Relaxed surfaces of CoNiSi4 (P4/mmm)

Miller indices refer to the conventional cell with roughly a = 3.8 Å, c = 5.4 Å. A slab's termination, or an adsorbate's site, needn't be the most stable one. Unless it was free, the lattice is the bulk crystal's, which may come from another functional.

A (101) slab with O added as an adsorbate (Co6Ni6OSi24), relaxed in r2SCAN with the first 20 atoms held:
37
Lattice="3.7727 6.5298 0 -3.7727 6.5298 0 0 0 21.744" pbc="T T F"
Si -1.886 3.292 5.847
Si 1.886 3.292 5.847
Si 0 6.488 5.819
Si 0 13.018 5.819
Co 0 4.345 6.525
Ni -1.886 7.613 6.505
Ni 1.886 7.613 6.505
Co 0 10.875 6.525
Si 0 2.181 7.311
Si -1.886 5.426 7.296
Si 1.886 5.426 7.296
Si 0 8.711 7.311
Si 0 4.323 8.793
Si -1.886 7.635 8.826
Si 1.886 7.635 8.826
Si 0 10.853 8.793
Co 0 2.17 9.622
Ni -1.886 5.435 9.622
Ni 1.886 5.435 9.622
Co 0 8.7 9.622
Si 0 6.534 10.434
Si -1.895 9.766 10.401
Si 1.895 9.766 10.401
Si 0 0.027 10.491
Si 0 2.157 11.941
Si -1.9 5.448 11.943
Si 1.9 5.448 11.943
Si 0 8.657 11.888
Co 0 6.51 12.708
Ni -1.868 9.8 12.719
Ni 1.868 9.8 12.719
Co 0 0.046 12.827
Si 0 4.378 13.416
Si -1.821 7.639 13.392
Si 1.821 7.639 13.392
Si 0 10.806 13.543
O 0 12.067 14.528

A (101) slab with O added as an adsorbate (Co6Ni6OSi24), relaxed in r2SCAN with the first 20 atoms held:
37
Lattice="3.7727 6.5298 0 -3.7727 6.5298 0 0 0 21.744" pbc="T T F"
Si -1.886 3.292 5.847
Si 1.886 3.292 5.847
Si 0 6.488 5.819
Si 0 13.018 5.819
Co 0 4.345 6.525
Ni -1.886 7.613 6.505
Ni 1.886 7.613 6.505
Co 0 10.875 6.525
Si 0 2.181 7.311
Si -1.886 5.426 7.296
Si 1.886 5.426 7.296
Si 0 8.711 7.311
Si 0 4.323 8.793
Si -1.886 7.635 8.826
Si 1.886 7.635 8.826
Si 0 10.853 8.793
Co 0 2.17 9.622
Ni -1.886 5.435 9.622
Ni 1.886 5.435 9.622
Co 0 8.7 9.622
Si -0.007 0.019 10.437
Si 0.005 6.547 10.439
Si 1.885 9.765 10.405
Si -1.88 9.765 10.458
Si 0.007 2.158 11.922
Si -1.893 5.448 11.899
Si 1.881 5.436 11.937
Si 0.002 8.69 11.946
Ni -1.848 3.263 12.729
Co 0.006 6.502 12.712
Co 3.763 6.523 12.71
Ni -1.838 9.755 12.84
Si -1.869 7.482 13.394
Si 1.887 7.576 13.392
Si 0.104 10.931 13.41
Si -0.068 4.433 13.59
O 1.03 3.741 14.526
